Relaxed surfaces of O31Sr32 (P2/m)

Miller indices refer to the conventional cell with roughly a = 6.3 Å, b = 3.6 Å, c = 48.1 Å, beta = 92.5°. A slab's termination, or an adsorbate's site, needn't be the most stable one. Unless it was free, the lattice is the bulk crystal's, which may come from another functional.

A (001) slab (62 O and 64 Sr atoms), relaxed in RPBE with the first 116 atoms held:
126
Lattice="6.4323 0 0 0 7.4279 0 0 0 64.4173" pbc="T T F"
Sr 5.353 1.857 10.836
Sr 5.353 5.571 10.836
Sr 2.047 0 10.946
Sr 2.047 3.714 10.946
O 4.256 0 12.414
O 1.021 1.857 12.401
O 4.256 3.714 12.414
O 1.021 5.571 12.401
Sr 6.375 0 13.943
Sr 3.189 1.857 13.926
Sr 6.375 3.714 13.943
Sr 3.189 5.571 13.926
O 2.103 0 15.446
O 5.319 1.857 15.449
O 2.103 3.714 15.446
O 5.319 5.571 15.449
Sr 4.244 0 16.974
Sr 1.033 1.857 16.968
Sr 4.244 3.714 16.974
Sr 1.033 5.571 16.968
O 6.391 0 18.481
O 3.175 1.857 18.482
O 6.391 3.714 18.481
O 3.175 5.571 18.482
Sr 2.102 0 20.06
Sr 5.32 1.857 20.059
Sr 2.102 3.714 20.06
Sr 5.32 5.571 20.059
O 6.392 0 21.631
O 3.176 1.857 21.631
O 6.392 3.714 21.631
O 3.176 5.571 21.631
Sr 4.247 0 23.148
Sr 1.031 1.857 23.149
Sr 4.247 3.714 23.148
Sr 1.031 5.571 23.149
O 2.104 0 24.665
O 5.32 1.857 24.665
O 2.104 3.714 24.665
O 5.32 5.571 24.665
Sr 6.392 0 26.185
Sr 3.175 1.857 26.185
Sr 6.392 3.714 26.185
Sr 3.175 5.571 26.185
O 4.247 0 27.702
O 1.031 1.857 27.702
O 4.247 3.714 27.702
O 1.031 5.571 27.702
Sr 2.103 0 29.221
Sr 5.319 1.857 29.222
Sr 2.103 3.714 29.221
Sr 5.319 5.571 29.222
O 6.391 0 30.739
O 3.175 1.857 30.739
O 6.391 3.714 30.739
O 3.175 5.571 30.739
Sr 4.246 0 32.258
Sr 1.03 1.857 32.258
Sr 4.246 3.714 32.258
Sr 1.03 5.571 32.258
O 2.102 0 33.776
O 5.318 1.857 33.776
O 2.102 3.714 33.776
O 5.318 5.571 33.776
Sr 6.39 0 35.295
Sr 3.174 1.857 35.295
Sr 6.39 3.714 35.295
Sr 3.174 5.571 35.295
O 4.245 0 36.814
O 1.029 1.857 36.814
O 4.245 3.714 36.814
O 1.029 5.571 36.814
Sr 2.101 0 38.331
Sr 5.317 1.857 38.331
Sr 2.101 3.714 38.331
Sr 5.317 5.571 38.331
O 6.389 0 39.851
O 3.173 1.857 39.851
O 6.389 3.714 39.851
O 3.173 5.571 39.851
Sr 4.245 0 41.368
Sr 1.028 1.857 41.368
Sr 4.245 3.714 41.368
Sr 1.028 5.571 41.368
O 2.1 0 42.888
O 5.316 1.857 42.888
O 2.1 3.714 42.888
O 5.316 5.571 42.888
Sr 6.389 0 44.405
Sr 3.173 1.857 44.404
Sr 6.389 3.714 44.405
Sr 3.173 5.571 44.404
O 4.244 0 45.922
O 1.028 1.857 45.922
O 4.244 3.714 45.922
O 1.028 5.571 45.922
Sr 2.101 0 47.493
Sr 5.316 1.857 47.494
Sr 2.101 3.714 47.493
Sr 5.316 5.571 47.494
O 4.245 0 49.071
O 1.028 1.857 49.071
O 4.245 3.714 49.071
O 1.028 5.571 49.071
Sr 6.392 0 50.579
Sr 3.171 1.857 50.585
Sr 6.392 3.714 50.579
Sr 3.171 5.571 50.585
O 2.1 0 52.107
O 5.317 1.857 52.103
O 2.1 3.714 52.107
O 5.317 5.571 52.103
Sr 4.261 0 53.61
Sr 1.015 1.857 53.626
Sr 4.261 3.714 53.61
Sr 1.015 5.571 53.626
Sr 0.547 1.857 8.009
O 0.107 0.186 9.616
O 0.107 3.527 9.616
O 2.939 1.857 55.105
O 0.065 3.905 55.145
O 0.065 7.236 55.145
O 3.247 5.571 55.224
Sr 2.07 0.055 56.532
Sr 2.07 3.659 56.532
Sr 5.386 5.571 56.563

A (001) slab (62 O and 64 Sr atoms), relaxed in RPBE with the first 119 atoms held:
126
Lattice="6.4323 0 0 0 7.4279 0 0 0 64.4173" pbc="T T F"
Sr 2.07 0.055 6.635
Sr 2.07 3.659 6.635
Sr 5.386 5.571 6.604
O 3.247 5.571 7.943
O 0.065 3.905 8.023
O 0.065 7.236 8.023
O 2.939 1.857 8.062
Sr 1.015 1.857 9.541
Sr 1.015 5.571 9.541
Sr 4.261 0 9.557
Sr 4.261 3.714 9.557
O 2.1 0 11.06
O 5.317 1.857 11.064
O 2.1 3.714 11.06
O 5.317 5.571 11.064
Sr 6.392 0 12.588
Sr 3.171 1.857 12.582
Sr 6.392 3.714 12.588
Sr 3.171 5.571 12.582
O 4.245 0 14.096
O 1.028 1.857 14.096
O 4.245 3.714 14.096
O 1.028 5.571 14.096
Sr 2.101 0 15.675
Sr 5.316 1.857 15.674
Sr 2.101 3.714 15.675
Sr 5.316 5.571 15.674
O 4.244 0 17.245
O 1.028 1.857 17.246
O 4.244 3.714 17.245
O 1.028 5.571 17.246
Sr 6.389 0 18.763
Sr 3.173 1.857 18.763
Sr 6.389 3.714 18.763
Sr 3.173 5.571 18.763
O 2.1 0 20.279
O 5.316 1.857 20.279
O 2.1 3.714 20.279
O 5.316 5.571 20.279
Sr 4.245 0 21.799
Sr 1.028 1.857 21.799
Sr 4.245 3.714 21.799
Sr 1.028 5.571 21.799
O 6.389 0 23.316
O 3.173 1.857 23.316
O 6.389 3.714 23.316
O 3.173 5.571 23.316
Sr 2.101 0 24.836
Sr 5.317 1.857 24.836
Sr 2.101 3.714 24.836
Sr 5.317 5.571 24.836
O 4.245 0 26.354
O 1.029 1.857 26.354
O 4.245 3.714 26.354
O 1.029 5.571 26.354
Sr 6.39 0 27.873
Sr 3.174 1.857 27.873
Sr 6.39 3.714 27.873
Sr 3.174 5.571 27.873
O 2.102 0 29.391
O 5.318 1.857 29.391
O 2.102 3.714 29.391
O 5.318 5.571 29.391
Sr 4.246 0 30.909
Sr 1.03 1.857 30.909
Sr 4.246 3.714 30.909
Sr 1.03 5.571 30.909
O 6.391 0 32.428
O 3.175 1.857 32.428
O 6.391 3.714 32.428
O 3.175 5.571 32.428
Sr 2.103 0 33.946
Sr 5.319 1.857 33.946
Sr 2.103 3.714 33.946
Sr 5.319 5.571 33.946
O 4.247 0 35.465
O 1.031 1.857 35.465
O 4.247 3.714 35.465
O 1.031 5.571 35.465
Sr 6.392 0 36.982
Sr 3.175 1.857 36.982
Sr 6.392 3.714 36.982
Sr 3.175 5.571 36.982
O 2.104 0 38.502
O 5.32 1.857 38.502
O 2.104 3.714 38.502
O 5.32 5.571 38.502
Sr 4.247 0 40.019
Sr 1.031 1.857 40.018
Sr 4.247 3.714 40.019
Sr 1.031 5.571 40.018
O 6.392 0 41.536
O 3.176 1.857 41.536
O 6.392 3.714 41.536
O 3.176 5.571 41.536
Sr 2.102 0 43.107
Sr 5.32 1.857 43.108
Sr 2.102 3.714 43.107
Sr 5.32 5.571 43.108
O 6.391 0 44.686
O 3.175 1.857 44.685
O 6.391 3.714 44.686
O 3.175 5.571 44.685
Sr 4.244 0 46.194
Sr 1.033 1.857 46.2
Sr 4.244 3.714 46.194
Sr 1.033 5.571 46.2
O 2.103 0 47.722
O 5.319 1.857 47.718
O 2.103 3.714 47.722
O 5.319 5.571 47.718
Sr 6.375 0 49.224
Sr 3.189 1.857 49.241
Sr 6.375 3.714 49.224
Sr 3.189 5.571 49.241
O 4.256 0 50.753
O 1.021 1.857 50.766
O 4.256 3.714 50.753
O 1.021 5.571 50.766
Sr 2.043 0.011 52.187
Sr 5.327 1.857 52.19
Sr 2.043 3.703 52.187
Sr 5.506 5.571 52.672
O 0.106 0.195 53.553
O 0.106 3.519 53.553
Sr 0.457 1.857 55.152

A (001) slab with C added as an adsorbate (1 C, 62 O and 64 Sr atoms), relaxed in RPBE with the first 115 atoms held:
127
Lattice="6.4323 0 0 0 7.4279 0 0 0 64.4173" pbc="T T F"
Sr 0.547 1.857 6.759
O 0.107 0.186 8.366
O 0.107 3.527 8.366
Sr 5.353 1.857 9.586
Sr 5.353 5.571 9.586
Sr 2.047 0 9.696
Sr 2.047 3.714 9.696
O 4.256 0 11.164
O 1.021 1.857 11.151
O 4.256 3.714 11.164
O 1.021 5.571 11.151
Sr 6.375 0 12.693
Sr 3.189 1.857 12.676
Sr 6.375 3.714 12.693
Sr 3.189 5.571 12.676
O 2.103 0 14.196
O 5.319 1.857 14.199
O 2.103 3.714 14.196
O 5.319 5.571 14.199
Sr 4.244 0 15.724
Sr 1.033 1.857 15.718
Sr 4.244 3.714 15.724
Sr 1.033 5.571 15.718
O 6.391 0 17.231
O 3.175 1.857 17.232
O 6.391 3.714 17.231
O 3.175 5.571 17.232
Sr 2.102 0 18.81
Sr 5.32 1.857 18.809
Sr 2.102 3.714 18.81
Sr 5.32 5.571 18.809
O 6.392 0 20.381
O 3.176 1.857 20.381
O 6.392 3.714 20.381
O 3.176 5.571 20.381
Sr 4.247 0 21.898
Sr 1.031 1.857 21.899
Sr 4.247 3.714 21.898
Sr 1.031 5.571 21.899
O 2.104 0 23.415
O 5.32 1.857 23.415
O 2.104 3.714 23.415
O 5.32 5.571 23.415
Sr 6.392 0 24.935
Sr 3.175 1.857 24.935
Sr 6.392 3.714 24.935
Sr 3.175 5.571 24.935
O 4.247 0 26.452
O 1.031 1.857 26.452
O 4.247 3.714 26.452
O 1.031 5.571 26.452
Sr 2.103 0 27.971
Sr 5.319 1.857 27.972
Sr 2.103 3.714 27.971
Sr 5.319 5.571 27.972
O 6.391 0 29.489
O 3.175 1.857 29.489
O 6.391 3.714 29.489
O 3.175 5.571 29.489
Sr 4.246 0 31.008
Sr 1.03 1.857 31.008
Sr 4.246 3.714 31.008
Sr 1.03 5.571 31.008
O 2.102 0 32.526
O 5.318 1.857 32.526
O 2.102 3.714 32.526
O 5.318 5.571 32.526
Sr 6.39 0 34.045
Sr 3.174 1.857 34.045
Sr 6.39 3.714 34.045
Sr 3.174 5.571 34.045
O 4.245 0 35.564
O 1.029 1.857 35.564
O 4.245 3.714 35.564
O 1.029 5.571 35.564
Sr 2.101 0 37.081
Sr 5.317 1.857 37.081
Sr 2.101 3.714 37.081
Sr 5.317 5.571 37.081
O 6.389 0 38.601
O 3.173 1.857 38.601
O 6.389 3.714 38.601
O 3.173 5.571 38.601
Sr 4.245 0 40.118
Sr 1.028 1.857 40.118
Sr 4.245 3.714 40.118
Sr 1.028 5.571 40.118
O 2.1 0 41.638
O 5.316 1.857 41.638
O 2.1 3.714 41.638
O 5.316 5.571 41.638
Sr 6.389 0 43.155
Sr 3.173 1.857 43.154
Sr 6.389 3.714 43.155
Sr 3.173 5.571 43.154
O 4.244 0 44.672
O 1.028 1.857 44.672
O 4.244 3.714 44.672
O 1.028 5.571 44.672
Sr 2.101 0 46.243
Sr 5.316 1.857 46.244
Sr 2.101 3.714 46.243
Sr 5.316 5.571 46.244
O 4.245 0 47.821
O 1.028 1.857 47.821
O 4.245 3.714 47.821
O 1.028 5.571 47.821
Sr 6.392 0 49.329
Sr 3.171 1.857 49.335
Sr 6.392 3.714 49.329
Sr 3.171 5.571 49.335
O 2.1 0 50.857
O 5.317 1.857 50.853
O 2.1 3.714 50.857
O 5.317 5.571 50.853
Sr 4.159 0 52.288
Sr 1.076 5.558 52.317
Sr 4.33 3.658 52.39
Sr 0.989 1.812 52.532
O 0.169 3.855 53.827
O 5.974 7.321 53.834
O 3.163 1.978 53.851
O 3.44 5.477 54.053
C 0.648 7.288 54.572
Sr 2.176 3.719 55.202
Sr 5.531 5.279 55.392
Sr 2.849 0.169 55.464

A (001) slab with C added as an adsorbate (1 C, 62 O and 64 Sr atoms), relaxed in RPBE with the first 115 atoms held:
127
Lattice="6.4323 0 0 0 7.4279 0 0 0 64.4173" pbc="T T F"
Sr 0.547 1.857 6.759
O 0.107 0.186 8.366
O 0.107 3.527 8.366
Sr 5.353 1.857 9.586
Sr 5.353 5.571 9.586
Sr 2.047 0 9.696
Sr 2.047 3.714 9.696
O 4.256 0 11.164
O 1.021 1.857 11.151
O 4.256 3.714 11.164
O 1.021 5.571 11.151
Sr 6.375 0 12.693
Sr 3.189 1.857 12.676
Sr 6.375 3.714 12.693
Sr 3.189 5.571 12.676
O 2.103 0 14.196
O 5.319 1.857 14.199
O 2.103 3.714 14.196
O 5.319 5.571 14.199
Sr 4.244 0 15.724
Sr 1.033 1.857 15.718
Sr 4.244 3.714 15.724
Sr 1.033 5.571 15.718
O 6.391 0 17.231
O 3.175 1.857 17.232
O 6.391 3.714 17.231
O 3.175 5.571 17.232
Sr 2.102 0 18.81
Sr 5.32 1.857 18.809
Sr 2.102 3.714 18.81
Sr 5.32 5.571 18.809
O 6.392 0 20.381
O 3.176 1.857 20.381
O 6.392 3.714 20.381
O 3.176 5.571 20.381
Sr 4.247 0 21.898
Sr 1.031 1.857 21.899
Sr 4.247 3.714 21.898
Sr 1.031 5.571 21.899
O 2.104 0 23.415
O 5.32 1.857 23.415
O 2.104 3.714 23.415
O 5.32 5.571 23.415
Sr 6.392 0 24.935
Sr 3.175 1.857 24.935
Sr 6.392 3.714 24.935
Sr 3.175 5.571 24.935
O 4.247 0 26.452
O 1.031 1.857 26.452
O 4.247 3.714 26.452
O 1.031 5.571 26.452
Sr 2.103 0 27.971
Sr 5.319 1.857 27.972
Sr 2.103 3.714 27.971
Sr 5.319 5.571 27.972
O 6.391 0 29.489
O 3.175 1.857 29.489
O 6.391 3.714 29.489
O 3.175 5.571 29.489
Sr 4.246 0 31.008
Sr 1.03 1.857 31.008
Sr 4.246 3.714 31.008
Sr 1.03 5.571 31.008
O 2.102 0 32.526
O 5.318 1.857 32.526
O 2.102 3.714 32.526
O 5.318 5.571 32.526
Sr 6.39 0 34.045
Sr 3.174 1.857 34.045
Sr 6.39 3.714 34.045
Sr 3.174 5.571 34.045
O 4.245 0 35.564
O 1.029 1.857 35.564
O 4.245 3.714 35.564
O 1.029 5.571 35.564
Sr 2.101 0 37.081
Sr 5.317 1.857 37.081
Sr 2.101 3.714 37.081
Sr 5.317 5.571 37.081
O 6.389 0 38.601
O 3.173 1.857 38.601
O 6.389 3.714 38.601
O 3.173 5.571 38.601
Sr 4.245 0 40.118
Sr 1.028 1.857 40.118
Sr 4.245 3.714 40.118
Sr 1.028 5.571 40.118
O 2.1 0 41.638
O 5.316 1.857 41.638
O 2.1 3.714 41.638
O 5.316 5.571 41.638
Sr 6.389 0 43.155
Sr 3.173 1.857 43.154
Sr 6.389 3.714 43.155
Sr 3.173 5.571 43.154
O 4.244 0 44.672
O 1.028 1.857 44.672
O 4.244 3.714 44.672
O 1.028 5.571 44.672
Sr 2.101 0 46.243
Sr 5.316 1.857 46.244
Sr 2.101 3.714 46.243
Sr 5.316 5.571 46.244
O 4.245 0 47.821
O 1.028 1.857 47.821
O 4.245 3.714 47.821
O 1.028 5.571 47.821
Sr 6.392 0 49.329
Sr 3.171 1.857 49.335
Sr 6.392 3.714 49.329
Sr 3.171 5.571 49.335
O 2.1 0 50.857
O 5.317 1.857 50.853
O 2.1 3.714 50.857
O 5.317 5.571 50.853
Sr 4.29 0.096 52.396
Sr 0.971 1.857 52.357
Sr 4.29 3.618 52.396
Sr 1.051 5.571 52.374
O 3.415 5.571 53.598
O 6.397 3.82 53.851
O 6.397 7.322 53.851
O 2.822 1.857 53.96
C 2.862 5.571 54.882
Sr 5.416 5.571 55.242
Sr 1.784 0.259 55.457
Sr 1.784 3.455 55.457

A (001) slab (62 O and 64 Sr atoms), relaxed in RPBE with the first 115 atoms held:
126
Lattice="6.4323 0 0 0 7.4279 0 0 0 64.4173" pbc="T T F"
Sr 0.547 1.857 6.759
O 0.107 0.186 8.366
O 0.107 3.527 8.366
Sr 5.353 1.857 9.586
Sr 5.353 5.571 9.586
Sr 2.047 0 9.696
Sr 2.047 3.714 9.696
O 4.256 0 11.164
O 1.021 1.857 11.151
O 4.256 3.714 11.164
O 1.021 5.571 11.151
Sr 6.375 0 12.693
Sr 3.189 1.857 12.676
Sr 6.375 3.714 12.693
Sr 3.189 5.571 12.676
O 2.103 0 14.196
O 5.319 1.857 14.199
O 2.103 3.714 14.196
O 5.319 5.571 14.199
Sr 4.244 0 15.724
Sr 1.033 1.857 15.718
Sr 4.244 3.714 15.724
Sr 1.033 5.571 15.718
O 6.391 0 17.231
O 3.175 1.857 17.232
O 6.391 3.714 17.231
O 3.175 5.571 17.232
Sr 2.102 0 18.81
Sr 5.32 1.857 18.809
Sr 2.102 3.714 18.81
Sr 5.32 5.571 18.809
O 6.392 0 20.381
O 3.176 1.857 20.381
O 6.392 3.714 20.381
O 3.176 5.571 20.381
Sr 4.247 0 21.898
Sr 1.031 1.857 21.899
Sr 4.247 3.714 21.898
Sr 1.031 5.571 21.899
O 2.104 0 23.415
O 5.32 1.857 23.415
O 2.104 3.714 23.415
O 5.32 5.571 23.415
Sr 6.392 0 24.935
Sr 3.175 1.857 24.935
Sr 6.392 3.714 24.935
Sr 3.175 5.571 24.935
O 4.247 0 26.452
O 1.031 1.857 26.452
O 4.247 3.714 26.452
O 1.031 5.571 26.452
Sr 2.103 0 27.971
Sr 5.319 1.857 27.972
Sr 2.103 3.714 27.971
Sr 5.319 5.571 27.972
O 6.391 0 29.489
O 3.175 1.857 29.489
O 6.391 3.714 29.489
O 3.175 5.571 29.489
Sr 4.246 0 31.008
Sr 1.03 1.857 31.008
Sr 4.246 3.714 31.008
Sr 1.03 5.571 31.008
O 2.102 0 32.526
O 5.318 1.857 32.526
O 2.102 3.714 32.526
O 5.318 5.571 32.526
Sr 6.39 0 34.045
Sr 3.174 1.857 34.045
Sr 6.39 3.714 34.045
Sr 3.174 5.571 34.045
O 4.245 0 35.564
O 1.029 1.857 35.564
O 4.245 3.714 35.564
O 1.029 5.571 35.564
Sr 2.101 0 37.081
Sr 5.317 1.857 37.081
Sr 2.101 3.714 37.081
Sr 5.317 5.571 37.081
O 6.389 0 38.601
O 3.173 1.857 38.601
O 6.389 3.714 38.601
O 3.173 5.571 38.601
Sr 4.245 0 40.118
Sr 1.028 1.857 40.118
Sr 4.245 3.714 40.118
Sr 1.028 5.571 40.118
O 2.1 0 41.638
O 5.316 1.857 41.638
O 2.1 3.714 41.638
O 5.316 5.571 41.638
Sr 6.389 0 43.155
Sr 3.173 1.857 43.154
Sr 6.389 3.714 43.155
Sr 3.173 5.571 43.154
O 4.244 0 44.672
O 1.028 1.857 44.672
O 4.244 3.714 44.672
O 1.028 5.571 44.672
Sr 2.101 0 46.243
Sr 5.316 1.857 46.244
Sr 2.101 3.714 46.243
Sr 5.316 5.571 46.244
O 4.245 0 47.821
O 1.028 1.857 47.821
O 4.245 3.714 47.821
O 1.028 5.571 47.821
Sr 6.392 0 49.329
Sr 3.171 1.857 49.335
Sr 6.392 3.714 49.329
Sr 3.171 5.571 49.335
O 2.1 0 50.857
O 5.317 1.857 50.853
O 2.1 3.714 50.857
O 5.317 5.571 50.853
Sr 1.036 5.569 52.29
Sr 4.256 0.035 52.414
Sr 0.946 1.852 52.383
Sr 4.262 3.672 52.414
O 2.915 1.854 53.843
O 0.04 3.897 53.866
O 0.053 7.236 53.877
O 3.232 5.563 53.988
Sr 2.039 0.048 55.281
Sr 2.04 3.664 55.265
Sr 5.382 5.564 55.293
